Relaxed point defects in BeSnSb2 (I-42d)

Each is one defect in a periodic cell, named by the atoms that it adds and removes. Nearby atoms may have rearranged, and its site needn't be the most stable one. Unless it was free, the lattice is the bulk crystal's, which may come from another functional.

One Be vacancy (Be11Sb24Sn12, charge -2), relaxed in r2SCAN+rVV10:
47
Lattice="3.0268 -9.0804 -6.0704 3.0268 9.0804 -6.0704 9.0804 -3.0268 6.0704" pbc="T T T"
Be 6.04 -3.006 -9.156
Sb 4.552 -4.229 -7.621
Sb 7.576 -1.823 -7.606
Sb 4.541 1.807 -7.596
Be 9.097 -3.018 -6.091
Sn 6.053 -0.017 -6.068
Sn 5.983 -6.066 -6.009
Sb 4.122 -7.726 -4.671
Sb 7.871 -4.524 -4.57
Sb 14.029 -4.409 -4.621
Sb 4.254 4.554 -4.578
Sb 4.213 -1.526 -4.546
Sb 10.303 -1.522 -4.543
Sb 7.863 1.521 -4.541
Sn 6.026 -9.026 -3.067
Be 3.061 -6.13 -3.097
Be 9.069 -6.052 -3.049
Sn 12.127 -3.077 -3.044
Sn 6.047 -3.036 -3.028
Be 2.995 -0.033 -3.024
Be 9.092 -0.003 -3.043
Sn 6.04 3.041 -3.007
Sb 7.569 -7.257 -1.508
Sb 4.523 -4.885 -1.529
Sb 10.57 -4.851 -1.499
Sb 7.569 -1.199 -1.514
Sb 4.496 1.218 -1.497
Sb 10.594 1.23 -1.515
Sb 7.606 4.845 -1.501
Sb 10.703 -11.001 -1.406
Sb 1.433 -1.139 -1.438
Sn 9.099 -9.127 -0.059
Sn 3.042 -2.984 -0.051
Be 6.057 -6.051 -0.005
Be 12.113 -6.075 -0.024
Sn 9.072 -3.022 0.03
Be 6.039 0.006 -0.012
Be 12.11 0.001 -0.019
Sn 9.138 3.061 0.076
Sb 10.905 -7.611 1.492
Sb 4.858 -1.507 1.546
Sb 10.892 -1.486 1.541
Sb 7.253 1.518 1.507
Sb 7.268 -4.568 1.55
Sn 9.159 -6.046 3.046
Be 6.102 -3.005 3.059
Sn 9.014 -0.021 3.074

One Be vacancy (Be11Sb24Sn12, charge -1, atomic moments summing to 0.5 μB), relaxed in r2SCAN+rVV10:
47
Lattice="3.0268 -9.0804 -6.0704 3.0268 9.0804 -6.0704 9.0804 -3.0268 6.0704" pbc="T T T"
Be 6.087 2.941 -9.151
Be 6.023 -2.99 -9.14
Sb 4.55 -4.228 -7.598
Sb 7.566 -1.824 -7.597
Sb 4.543 1.803 -7.599
Be 9.095 -3.02 -6.089
Sn 6.049 -0.012 -6.062
Be 9.082 3.01 -6.073
Sn 6.001 -6.06 -6.003
Sb 4.152 -7.75 -4.691
Sb 7.882 -4.526 -4.557
Sb 14.012 -4.404 -4.618
Sb 4.226 4.555 -4.566
Sb 4.212 -1.531 -4.538
Sb 10.301 -1.528 -4.543
Sb 7.858 1.522 -4.538
Sn 6.03 -9.038 -3.046
Be 9.074 -6.059 -3.041
Sn 12.117 -3.079 -3.032
Sn 6.058 -3.029 -3.023
Be 3.024 0.03 -3.048
Be 9.093 0 -3.044
Sn 6.042 3.049 -3.015
Be 9.095 6.027 -3.04
Sb 7.581 -7.274 -1.506
Sb 4.523 -4.876 -1.538
Sb 10.569 -4.86 -1.492
Sb 7.576 -1.195 -1.509
Sb 1.461 -1.11 -1.503
Sb 4.512 1.232 -1.494
Sb 10.581 1.227 -1.506
Sb 7.596 4.837 -1.495
Sn 9.128 -9.147 -0.025
Be 12.108 -6.072 -0.01
Sn 3.02 -2.98 -0.003
Sn 9.075 -3.024 0.024
Be 6.049 0.008 -0.013
Be 12.114 0.009 -0.03
Sn 9.13 3.063 0.082
Sb 10.921 -7.603 1.512
Sb 7.256 -4.574 1.521
Sb 4.862 -1.492 1.546
Sb 10.895 -1.471 1.518
Sb 7.251 1.515 1.515
Sn 9.114 -6.047 3.05
Sn 9.038 -0.009 3.064
Sb 7.663 -1.949 4.575

One Sn vacancy (Be12Sb24Sn11, charge -2, atomic moments summing to 1 μB), relaxed in r2SCAN+rVV10:
47
Lattice="3.0268 -9.0804 -6.0704 3.0268 9.0804 -6.0704 9.0804 -3.0268 6.0704" pbc="T T T"
Be 6.035 3.01 -9.083
Be 6.075 -2.97 -9.028
Sn 9.04 -0.061 -9.027
Sb 4.529 -4.222 -7.555
Sb 7.445 -1.692 -7.386
Sb 4.689 1.8 -7.423
Sn 6.067 -6.071 -6.067
Be 9.04 -3.024 -6.055
Be 3.045 3.029 -6.056
Be 9.063 2.981 -6.103
Sn 6.054 6.031 -6.062
Be 3.055 -2.95 -6.029
Sn 12.118 0.015 -6.027
Sb 4.479 -1.325 -4.828
Sb 7.724 1.383 -4.801
Sb 4.245 -7.591 -4.528
Sb 7.851 -4.53 -4.516
Sb 13.925 -4.512 -4.516
Sb 10.293 -1.543 -4.538
Sb 4.215 4.559 -4.492
Be 3.095 -0.105 -3.152
Be 9.103 -6.063 -3.055
Sn 5.931 -2.962 -3.129
Be 9.008 0.018 -3.134
Sn 6.094 2.945 -3.129
Sn 12.109 3.016 -3.026
Be 9.056 6.038 -3.047
Sn 12.17 -2.943 -2.925
Sb 7.545 -1.226 -1.571
Sb 4.524 1.18 -1.563
Sb 10.573 1.159 -1.551
Sb 10.575 -10.911 -1.504
Sb 7.59 -7.269 -1.531
Sb 4.557 -4.845 -1.526
Sb 10.601 -4.846 -1.515
Sb 1.549 -1.209 -1.537
Sb 7.506 4.841 -1.546
Sn 9.048 -3.033 -0.007
Be 0.019 -0.011 -0.012
Be 6.054 -0.008 -0.045
Sn 9.093 3.042 -0.01
Sb 10.946 -7.528 1.529
Sb 7.225 -4.589 1.521
Sb 4.841 -1.499 1.518
Sb 10.908 -1.536 1.516
Sb 7.27 1.494 1.497
Sn 9.094 -0.013 3.043

One Sn vacancy (Be12Sb24Sn11, charge -1, atomic moments summing to 0.5 μB), relaxed in r2SCAN+rVV10:
47
Lattice="3.0268 -9.0804 -6.0704 3.0268 9.0804 -6.0704 9.0804 -3.0268 6.0704" pbc="T T T"
Be 6.05 -2.985 -9.07
Sn 9.06 -0.039 -9.064
Be 6.043 2.996 -9.095
Sb 4.538 -4.217 -7.564
Sb 7.514 -1.782 -7.513
Sb 4.643 1.789 -7.477
Sn 6.071 -6.05 -6.061
Be 9.036 2.969 -6.113
Sn 6.046 6.031 -6.071
Be 9.028 -3.01 -6.035
Be 3.096 -2.921 -6.034
Be 3.03 2.991 -6.044
Sb 4.511 -1.276 -4.808
Sb 7.76 1.412 -4.674
Sb 10.292 -1.523 -4.553
Sb 4.244 -7.585 -4.548
Sb 7.856 -4.519 -4.505
Sb 13.914 -4.52 -4.544
Sb 4.214 4.536 -4.523
Sn 5.952 -2.948 -3.111
Be 3.101 -0.086 -3.135
Be 9.032 -0.02 -3.087
Sn 6.055 2.966 -3.081
Be 9.046 6.045 -3.05
Be 9.102 -6.053 -3.042
Sn 12.146 -2.955 -2.968
Sn 12.115 3.006 -3.022
Sb 10.573 -10.915 -1.51
Sb 7.585 -7.263 -1.523
Sb 4.543 -4.846 -1.537
Sb 10.61 -4.84 -1.505
Sb 1.55 -1.206 -1.545
Sb 7.555 -1.232 -1.536
Sb 4.515 1.18 -1.534
Sb 10.576 1.16 -1.544
Sb 7.497 4.862 -1.546
Sn 9.103 -9.059 0.033
Sn 9.042 -3.056 0.013
Be 0.019 -0.012 -0.023
Be 6.063 -0.001 -0.036
Sn 9.072 3.034 -0.015
Sb 10.96 -7.524 1.528
Sb 7.207 -4.608 1.538
Sb 4.844 -1.506 1.502
Sb 10.891 -1.543 1.53
Sb 7.259 1.502 1.515
Sn 9.087 -0.005 3.052

One Sn vacancy (Be12Sb24Sn11, charge -3, atomic moments summing to 0.5 μB), relaxed in r2SCAN+rVV10:
47
Lattice="3.0268 -9.0804 -6.0704 3.0268 9.0804 -6.0704 9.0804 -3.0268 6.0704" pbc="T T T"
Be 6.081 -2.989 -9.061
Be 6.005 2.99 -9.052
Sn 9.034 -0.071 -9.024
Sb 4.53 -4.212 -7.566
Sb 7.427 -1.73 -7.434
Sb 4.739 1.657 -7.398
Sn 6.062 -6.064 -6.068
Be 9.016 -3.01 -6.071
Be 3.102 2.993 -6.096
Sn 6.055 6.023 -6.058
Be 3.049 -2.94 -6.037
Sn 12.115 0.011 -6.016
Be 9.047 2.939 -6.032
Sb 4.465 -1.327 -4.818
Sb 7.65 1.328 -4.79
Sb 4.238 -7.584 -4.518
Sb 7.843 -4.522 -4.511
Sb 13.906 -4.513 -4.514
Sb 10.251 -1.524 -4.543
Sb 4.225 4.526 -4.511
Sn 5.916 -2.962 -3.109
Be 3.103 -0.089 -3.148
Be 9.027 0.076 -3.139
Sn 6.157 2.981 -3.127
Be 9.087 -6.066 -3.045
Sn 12.144 -2.911 -2.951
Be 9.067 6.048 -3.044
Sb 7.553 -1.199 -1.585
Sb 4.543 1.221 -1.575
Sb 10.588 -10.903 -1.504
Sb 7.574 -7.272 -1.512
Sb 4.557 -4.878 -1.501
Sb 10.59 -4.832 -1.525
Sb 1.561 -1.196 -1.53
Sb 10.608 1.16 -1.54
Sb 7.513 4.888 -1.51
Be 6.052 0.006 -0.057
Sn 9.039 -3.019 -0.009
Be 0.02 -0.014 -0.003
Sn 9.1 3.042 -0.032
Sb 10.955 -7.525 1.533
Sb 7.222 -4.587 1.516
Sb 4.845 -1.491 1.512
Sb 10.922 -1.53 1.497
Sb 7.27 1.504 1.495
Sn 9.093 -6.05 3.041
Sn 9.102 -0.006 3.032

One interstitial Sb atom (Be12Sb25Sn12, charge +1), relaxed in r2SCAN+rVV10:
49
Lattice="3.0268 -9.0804 -6.0704 3.0268 9.0804 -6.0704 9.0804 -3.0268 6.0704" pbc="T T T"
Be 6.144 -2.9 -9.037
Sb 4.652 -4.231 -7.557
Sb 4.638 1.816 -7.581
Sb 7.711 -1.831 -7.516
Be 3.13 -9.013 -6.08
Be 3.116 -3.028 -6.09
Sn 6.133 -0.018 -6.081
Be 3.135 2.975 -6.081
Sn 6.153 -6.046 -6.032
Be 9.194 -3.028 -6.039
Sb 4.158 4.74 -4.697
Sb 4.295 -1.519 -4.577
Sb 7.826 1.612 -4.562
Sb 4.293 -7.514 -4.529
Sb 7.977 -4.531 -4.545
Sb 10.301 -1.437 -4.539
Sb 14.094 -4.297 -4.407
Sn 6.08 -3.081 -3.076
Be 3.096 0.002 -3.101
Be 8.999 0.035 -3.063
Sn 5.928 3.244 -3.147
Sn 6.101 -9.037 -2.997
Be 3.066 -6.02 -3.039
Be 9.132 -6.034 -3.006
Sn 12.083 -2.953 -2.997
Sb 10.778 1.1 -1.647
Sb 4.57 1.252 -1.581
Sb 7.622 -7.215 -1.487
Sb 10.662 -4.866 -1.501
Sb 4.563 -4.841 -1.502
Sb 7.597 -1.298 -1.536
Sb 1.61 -1.107 -1.52
Sb 7.628 4.87 -1.498
Sb 10.546 -10.976 -1.41
Sn 7.948 2.036 -1.151
Be 6.107 0.019 -0.074
Sn 9.131 -9.029 0.046
Be 6.095 -6.015 0.003
Sn 9.133 -3.063 0.013
Sn 3.128 -2.928 -0.02
Sb 10.135 2.21 1.028
Sb 10.965 -7.506 1.538
Sb 7.275 -4.514 1.54
Sb 10.946 -1.513 1.506
Sb 4.921 -1.425 1.544
Sb 7.264 1.372 1.711
Sn 9.161 -5.949 3.047
Be 6.063 -3.008 3.027
Sn 9.148 -0.132 3.204

One interstitial Sb atom (Be12Sb25Sn12, charge +3), loosely relaxed in r2SCAN+rVV10:
49
Lattice="3.0268 -9.0804 -6.0704 3.0268 9.0804 -6.0704 9.0804 -3.0268 6.0704" pbc="T T T"
Be 6.136 -3.027 -9.102
Sn 9.075 0.026 -9.081
Sb 7.505 -1.75 -7.555
Sb 4.547 1.851 -7.637
Sb 4.555 -4.298 -7.497
Be 8.987 -2.989 -6.076
Be 3.06 3.039 -6.131
Sn 6.102 -6.097 -5.99
Sn 12.08 0.033 -6.019
Sn 6.008 0.06 -6.044
Sb 13.905 -4.468 -4.59
Sb 10.275 -1.537 -4.565
Sb 7.937 1.499 -4.578
Sb 4.527 4.574 -4.581
Sb 4.208 -7.57 -4.512
Sb 7.924 -4.553 -4.537
Sb 4.249 -1.541 -4.55
Be 3.033 -6.019 -3.057
Be 9.022 -0.09 -3.085
Be 9.051 6.032 -3.071
Be 9.111 -6.077 -3.038
Sn 6.075 -3.058 -3.049
Sn 12.053 -3.03 -2.993
Be 3.093 -0.055 -3.022
Sn 6.107 2.875 -2.973
Sb 10.501 1.283 -1.648
Sb 7.367 4.985 -1.639
Sb 7.588 -7.244 -1.517
Sb 4.557 -4.869 -1.528
Sb 10.577 -4.875 -1.493
Sb 1.522 -1.165 -1.53
Sb 7.546 -1.216 -1.532
Sb 4.521 1.146 -1.461
Sb 10.431 -11.052 -1.359
Sn 8.907 3.204 -0.169
Sn 3.183 -2.897 -0.102
Be 6.079 -6.042 -0.023
Be 12.104 -6.024 -0.005
Sn 9.041 -3.036 -0.033
Be 0.06 0.023 -0.014
Be 6.105 -0.002 -0.013
Sb 10.929 -7.55 1.509
Sb 7.243 -4.539 1.509
Sb 10.896 -1.59 1.549
Sb 10.722 1.51 1.485
Sb 4.892 -1.434 1.56
Sb 7.306 1.464 1.551
Sn 9.126 -5.996 2.991
Sn 8.962 -0.196 3.252

One interstitial Sb atom (Be12Sb25Sn12, charge -1), loosely relaxed in r2SCAN+rVV10:
49
Lattice="3.0268 -9.0804 -6.0704 3.0268 9.0804 -6.0704 9.0804 -3.0268 6.0704" pbc="T T T"
Sb 5.187 -0.926 -9.201
Sn 9.088 -0.102 -9.103
Be 5.983 2.971 -9.106
Be 6.159 -3.132 -8.811
Sb 4.574 -4.336 -7.485
Sb 7.791 -1.96 -7.419
Sb 4.516 2.043 -7.374
Sn 6.12 -0.009 -6.157
Be 9.256 -3.243 -6.038
Sn 5.947 -6.277 -5.938
Sb 10.265 -1.579 -4.669
Sb 4.304 -1.541 -4.66
Sb 7.862 -4.636 -4.612
Sb 7.924 1.48 -4.587
Sb 4.093 4.68 -4.564
Sb 3.946 -7.906 -4.415
Be 9.06 -0.125 -3.187
Be 3.21 0.034 -3.195
Sn 6.008 3.014 -3.21
Be 9.08 -6.079 -3.087
Sn 6.08 -3.071 -3.097
Sn 11.885 -2.752 -2.755
Sb 1.684 -1.178 -1.768
Sb 10.549 1.055 -1.676
Sb 7.558 4.783 -1.651
Sb 7.588 -7.285 -1.573
Sb 4.535 -4.905 -1.574
Sb 7.594 -1.249 -1.569
Sb 4.589 1.218 -1.558
Sb 10.536 -4.897 -1.501
Sn 8.91 2.825 -0.202
Be 6.065 -6.104 -0.072
Sn 3.007 -3.037 -0.075
Be 6.059 -0.049 -0.093
Sn 9.106 -9.118 -0.045
Be 12.111 -6.082 -0.043
Sn 9.057 -3.063 0.021
Be 11.988 0.119 0.057
Sb 11.312 3.923 0.503
Sb 4.855 -1.542 1.434
Sb 10.927 -7.603 1.481
Sb 7.214 -4.589 1.48
Sb 10.9 -1.504 1.498
Sb 7.197 1.431 1.5
Sn 9.075 -6.092 2.975
Be 6.035 -3.061 2.955
Sn 9.088 0.013 3.026
Sb 7.542 -1.855 4.451
Be 9.175 -3.053 5.731

One interstitial Sb atom (Be12Sb25Sn12, charge -3), loosely relaxed in r2SCAN+rVV10:
49
Lattice="3.0268 -9.0804 -6.0704 3.0268 9.0804 -6.0704 9.0804 -3.0268 6.0704" pbc="T T T"
Be 6.126 -2.996 -9.082
Sb 4.605 -4.16 -7.614
Sb 7.587 -1.744 -7.57
Sb 4.631 1.924 -7.65
Sn 6.15 -5.993 -6.107
Be 9.172 -2.882 -6.096
Be 3.177 3.07 -6.068
Sn 6.083 0.103 -6.015
Sb 9.862 -7.109 -4.873
Sb 4.251 -7.555 -4.658
Sb 4.14 -1.505 -4.665
Sb 8.013 -4.458 -4.587
Sb 13.989 -4.505 -4.465
Sb 10.319 -1.399 -4.52
Sb 7.947 1.625 -4.5
Sb 4.273 4.586 -4.532
Sn 5.956 -3.094 -3.288
Be 3.076 -6.037 -3.164
Sn 6.086 -9.035 -3.099
Be 9.02 -5.949 -2.969
Sn 12.122 -2.977 -2.99
Be 2.977 -0.188 -3.022
Be 9.039 0.022 -3.001
Sn 11.873 2.764 -2.931
Sn 6.074 3.092 -2.933
Sb 7.405 -1.287 -1.759
Sb 4.431 1.14 -1.651
Sb 4.534 -4.869 -1.582
Sb 1.392 -1.328 -1.597
Sb 7.656 5.115 -1.607
Sb 10.468 -11.078 -1.476
Sb 7.576 -7.227 -1.519
Sb 10.58 -4.856 -1.544
Sb 10.238 0.94 -1.025
Be 6.051 0.053 -0.185
Be 12.094 -6.059 -0.099
Be 6.046 -6.027 -0.053
Sn 9.014 -2.961 -0.064
Sn 9.158 -9.058 -0.03
Sn 3.042 -3.005 -0.043
Sn 9.021 3.269 0.027
Be 12.091 5.986 -0.021
Sb 11.325 -1.832 1.231
Sb 8.529 -0.243 1.271
Sb 4.915 -1.424 1.388
Sb 10.916 -7.49 1.508
Sb 7.289 -4.588 1.478
Be 6.091 -2.977 2.819
Sn 9.952 -0.74 3.659

One interstitial Sb atom (Be12Sb25Sn12, charge +2, atomic moments summing to 0.6 μB), relaxed in r2SCAN+rVV10:
49
Lattice="3.0268 -9.0804 -6.0704 3.0268 9.0804 -6.0704 9.0804 -3.0268 6.0704" pbc="T T T"
Be 6.137 -2.903 -9.029
Sb 4.641 -4.238 -7.566
Sb 4.662 1.805 -7.562
Sb 7.726 -1.838 -7.537
Be 3.106 -3.04 -6.086
Sn 6.145 -0.045 -6.069
Be 3.141 2.983 -6.079
Sn 6.142 -6.044 -6.033
Be 9.195 -3.04 -6.011
Sb 4.17 4.787 -4.721
Sb 4.295 -1.531 -4.579
Sb 7.813 1.635 -4.558
Sb 4.281 -7.516 -4.529
Sb 7.964 -4.531 -4.54
Sb 10.294 -1.427 -4.531
Sb 14.058 -4.307 -4.41
Sn 5.867 3.22 -3.189
Sn 6.077 -3.069 -3.072
Be 3.1 -0.007 -3.103
Sn 6.101 -9.02 -3.001
Be 3.068 -6.022 -3.031
Be 9.128 -6.018 -3.002
Sn 12.076 -2.942 -2.975
Be 8.999 0.054 -3.042
Sb 10.793 1.105 -1.659
Sb 4.57 1.251 -1.579
Sb 7.538 4.872 -1.586
Sb 7.631 -7.217 -1.482
Sb 10.663 -4.868 -1.495
Sb 4.571 -4.845 -1.5
Sb 7.604 -1.292 -1.517
Sb 1.612 -1.107 -1.52
Sb 10.538 -10.995 -1.39
Sn 7.967 2.022 -1.15
Be 6.114 0.022 -0.067
Be 6.113 -6.011 0.001
Sn 9.155 -3.056 0.024
Sn 3.158 -2.912 -0.039
Be 0.106 0.05 0.002
Sn 9.133 -9.03 0.053
Sb 10.163 2.179 1.033
Sb 10.963 -7.513 1.548
Sb 7.278 -4.504 1.526
Sb 10.963 -1.509 1.515
Sb 4.921 -1.409 1.552
Sb 7.29 1.388 1.703
Sn 9.163 -5.934 3.029
Be 6.075 -3.012 3.017
Sn 9.137 -0.159 3.209

One interstitial Sn atom (Be12Sb24Sn13, charge +2), loosely relaxed in r2SCAN+rVV10:
49
Lattice="3.0268 -9.0804 -6.0704 3.0268 9.0804 -6.0704 9.0804 -3.0268 6.0704" pbc="T T T"
Be 6.137 -3.026 -9.104
Sb 7.522 -1.756 -7.561
Sb 4.548 1.846 -7.62
Sb 4.57 -4.285 -7.499
Be 3.031 -3.011 -6.075
Be 9.006 -2.987 -6.079
Sn 6.104 -6.087 -5.996
Sn 6.016 0.048 -6.049
Sn 12.082 0.021 -6.016
Sb 13.914 -4.468 -4.574
Sb 10.272 -1.535 -4.555
Sb 7.922 1.498 -4.574
Sb 4.476 4.553 -4.592
Sb 4.217 -7.563 -4.52
Sb 7.929 -4.543 -4.539
Sb 4.249 -1.542 -4.548
Be 9.042 -0.06 -3.076
Sn 6.056 -9.053 -3.015
Be 9.117 -6.072 -3.042
Be 3.033 -6.028 -3.049
Sn 6.083 -3.046 -3.047
Sn 12.071 -3.021 -3.002
Be 3.068 -0.056 -3.028
Sn 6.094 2.908 -2.997
Sb 10.534 1.262 -1.63
Sb 7.382 4.984 -1.644
Sb 7.598 -7.244 -1.516
Sb 4.564 -4.863 -1.531
Sb 10.59 -4.871 -1.499
Sb 1.528 -1.182 -1.513
Sb 7.564 -1.207 -1.527
Sb 4.518 1.161 -1.484
Sb 10.441 -11.057 -1.363
Sn 8.928 3.206 -0.177
Sn 3.165 -2.935 -0.069
Be 12.128 -0.003 -0.051
Be 6.076 -6.054 -0.024
Sn 9.047 -3.045 -0.026
Be 0.054 0.016 -0.001
Be 6.095 0.01 -0.026
Sb 10.921 -7.551 1.518
Sb 7.236 -4.543 1.508
Sb 10.883 -1.596 1.549
Sb 4.894 -1.432 1.54
Sb 7.295 1.481 1.53
Sn 10.642 1.512 1.506
Sn 9.114 -6 3.001
Be 6.022 -3.036 2.99
Sn 8.951 -0.189 3.244

Sb in place of one Be atom (Be11Sb25Sn12, charge +3), loosely relaxed in r2SCAN+rVV10:
48
Lattice="3.0268 -9.0804 -6.0704 3.0268 9.0804 -6.0704 9.0804 -3.0268 6.0704" pbc="T T T"
Be 6.124 -3.079 -9.063
Be 5.987 3.092 -9.062
Sn 9.156 -0.069 -9.006
Sb 4.536 -4.204 -7.554
Sb 4.565 1.836 -7.555
Sb 7.539 -1.829 -7.536
Sn 6.161 -5.984 -6.122
Be 9.081 -3.028 -6.081
Sn 6.058 0.019 -6.031
Sn 12.062 0.053 -6.001
Sn 6.089 5.963 -5.999
Sb 4.238 -1.53 -4.559
Sb 10.244 -1.519 -4.56
Sb 7.894 1.526 -4.551
Sb 7.91 -4.506 -4.519
Sb 4.201 4.503 -4.538
Sb 4.45 -7.364 -4.337
Sb 13.707 -4.727 -4.346
Be 9.096 -6.055 -3.054
Be 9.062 -0.005 -3.056
Be 3.091 0.066 -3.106
Sn 12.006 2.951 -3.112
Be 9.005 5.952 -3.131
Sn 6.057 -3.013 -3.026
Sn 6.06 3.016 -3.046
Sn 12.018 -2.946 -2.937
Sb 10.394 -10.728 -1.747
Sb 1.692 -1.402 -1.727
Sb 7.599 -7.228 -1.514
Sb 4.563 -4.858 -1.513
Sb 10.553 -4.86 -1.491
Sb 7.568 -1.192 -1.525
Sb 10.581 1.15 -1.516
Sb 4.552 1.19 -1.52
Sb 7.536 4.869 -1.532
Sn 9.002 2.971 -0.096
Sb 12.105 -12.099 -0.003
Be 6.051 -6.084 -0.036
Be 12.094 -6.023 -0.012
Sn 9.057 -3.015 -0.007
Be 6.065 -0.002 -0.029
Be 12.113 -0.006 -0.017
Sb 10.926 -7.544 1.503
Sb 7.234 -4.557 1.459
Sb 4.858 -1.5 1.49
Sb 10.909 -1.519 1.482
Sb 7.22 1.51 1.503
Sn 9.153 0.081 2.954

Sb in place of one Be atom (Be11Sb25Sn12, charge +1), loosely relaxed in r2SCAN+rVV10:
48
Lattice="3.0268 -9.0804 -6.0704 3.0268 9.0804 -6.0704 9.0804 -3.0268 6.0704" pbc="T T T"
Be 6.098 -3.084 -9.091
Be 6.006 3.092 -9.06
Sn 9.156 -0.063 -9.01
Sb 4.549 -4.169 -7.557
Sb 7.521 -1.867 -7.57
Sb 4.569 1.836 -7.58
Sb 3.034 -9.033 -6.051
Sn 6.186 -5.968 -6.134
Be 9.084 -3.015 -6.106
Sn 6.072 0.002 -6.051
Sn 12.041 0.109 -5.996
Sn 6.077 5.966 -5.97
Sb 4.218 -1.518 -4.563
Sb 10.229 -1.515 -4.577
Sb 7.912 1.523 -4.562
Sb 4.157 4.481 -4.555
Sb 7.945 -4.478 -4.524
Sb 13.687 -4.778 -4.391
Sb 4.511 -7.288 -4.322
Be 9.094 -6.046 -3.066
Be 9.062 -0.016 -3.068
Be 3.088 0.054 -3.105
Sn 6.046 3.01 -3.053
Sn 12.04 2.98 -3.072
Be 9.025 5.969 -3.116
Sn 6.049 -3.018 -3.02
Sn 12.028 -2.972 -2.974
Sb 10.344 -10.69 -1.716
Sb 1.741 -1.385 -1.677
Sb 7.576 -7.164 -1.533
Sb 4.551 -4.882 -1.494
Sb 10.561 -4.88 -1.502
Sb 7.58 -1.178 -1.525
Sb 10.574 1.12 -1.529
Sb 4.557 1.155 -1.51
Sb 7.546 4.872 -1.542
Sn 8.969 2.931 -0.098
Be 6.053 -6.065 -0.027
Be 12.094 -6.027 -0.007
Sn 9.054 -3.03 -0.001
Be 6.064 -0.03 -0.027
Be 12.103 -0.04 -0.033
Sb 10.948 -7.539 1.52
Sb 7.218 -4.557 1.488
Sb 4.888 -1.518 1.502
Sb 10.916 -1.533 1.492
Sb 7.182 1.478 1.524
Sn 9.137 0.069 2.984

Sb in place of one Be atom (Be11Sb25Sn12, charge +2, atomic moments summing to 0.4 μB), loosely relaxed in r2SCAN+rVV10:
48
Lattice="3.0268 -9.0804 -6.0704 3.0268 9.0804 -6.0704 9.0804 -3.0268 6.0704" pbc="T T T"
Be 6.114 -3.082 -9.07
Be 5.997 3.09 -9.06
Sn 9.154 -0.067 -9.016
Sb 4.543 -4.192 -7.556
Sb 7.537 -1.843 -7.552
Sb 4.567 1.833 -7.565
Sb 3.025 -9.059 -6.066
Sn 6.167 -5.978 -6.12
Be 9.087 -3.021 -6.091
Sn 6.069 0.009 -6.042
Sn 12.053 0.079 -6.002
Sn 6.079 5.968 -5.992
Sb 4.229 -1.522 -4.563
Sb 10.241 -1.515 -4.568
Sb 7.9 1.526 -4.555
Sb 7.928 -4.492 -4.522
Sb 4.183 4.498 -4.548
Sb 13.693 -4.756 -4.358
Sb 4.48 -7.327 -4.328
Be 9.095 -6.052 -3.059
Be 9.064 -0.009 -3.061
Be 3.09 0.062 -3.106
Sn 12.027 2.967 -3.094
Be 9.012 5.964 -3.127
Sn 6.053 -3.015 -3.024
Sn 12.026 -2.96 -2.957
Sn 6.052 3.017 -3.05
Sb 10.361 -10.701 -1.735
Sb 1.722 -1.4 -1.708
Sb 7.584 -7.199 -1.525
Sb 4.558 -4.87 -1.505
Sb 10.558 -4.867 -1.496
Sb 7.576 -1.186 -1.524
Sb 10.577 1.143 -1.521
Sb 4.552 1.178 -1.513
Sb 7.545 4.868 -1.535
Sn 8.99 2.957 -0.091
Be 6.051 -6.076 -0.033
Be 12.094 -6.028 -0.009
Sn 9.055 -3.024 -0.001
Be 6.063 -0.017 -0.028
Be 12.108 -0.019 -0.024
Sb 10.933 -7.546 1.511
Sb 7.225 -4.558 1.473
Sb 4.867 -1.512 1.49
Sb 10.91 -1.524 1.486
Sb 7.205 1.494 1.511
Sn 9.139 0.071 2.972

Be in place of one Sb atom (Be13Sb23Sn12, charge +1), relaxed in r2SCAN+rVV10:
48
Lattice="3.0268 -9.0804 -6.0704 3.0268 9.0804 -6.0704 9.0804 -3.0268 6.0704" pbc="T T T"
Be 6.109 -3.037 -9.107
Sn 8.93 0.002 -9.124
Be 5.841 3.268 -8.879
Sb 4.565 -4.209 -7.616
Sb 4.561 1.746 -7.559
Sb 7.59 -1.871 -7.544
Be 9.085 -3.08 -6.058
Be 3.06 3.028 -6.075
Sn 5.887 -6.111 -6.049
Sn 6.105 -0.032 -6.025
Sn 12.058 -0.018 -6.04
Be 4.776 -7.778 -4.728
Sb 7.816 -4.598 -4.58
Sb 4.22 -1.521 -4.558
Sb 13.993 -4.496 -4.492
Sb 10.25 -1.54 -4.519
Sb 7.896 1.541 -4.536
Sb 4.261 4.527 -4.548
Be 9.04 -6.089 -3.075
Sn 6.068 -3.016 -3.057
Be 3.084 0.031 -3.063
Sn 12.08 -3.046 -3.022
Be 9.082 0.013 -3.033
Sn 6.083 3.044 -3.004
Sb 7.547 -7.303 -1.551
Sb 10.605 -10.841 -1.512
Sb 10.544 -4.887 -1.529
Sb 4.578 -4.839 -1.504
Sb 1.623 -1.187 -1.507
Sb 7.565 -1.184 -1.512
Sb 4.535 1.241 -1.498
Sb 10.634 1.209 -1.511
Sb 7.616 4.869 -1.487
Be 11.962 5.863 -0.203
Be 12.129 -6.046 -0.058
Be 6.098 -6.069 -0.015
Sn 9.094 -3.007 -0.007
Be 6.041 0.014 -0.021
Sn 9.132 3.037 0.015
Sn 3.082 -3.02 0.059
Sb 10.94 -7.583 1.455
Sb 7.268 -4.52 1.515
Sb 10.921 -1.501 1.522
Sb 7.266 1.522 1.499
Sb 4.864 -1.456 1.571
Sn 9.116 -6.035 3.039
Be 6.069 -3.029 3.044
Sn 9.099 0.038 3.015
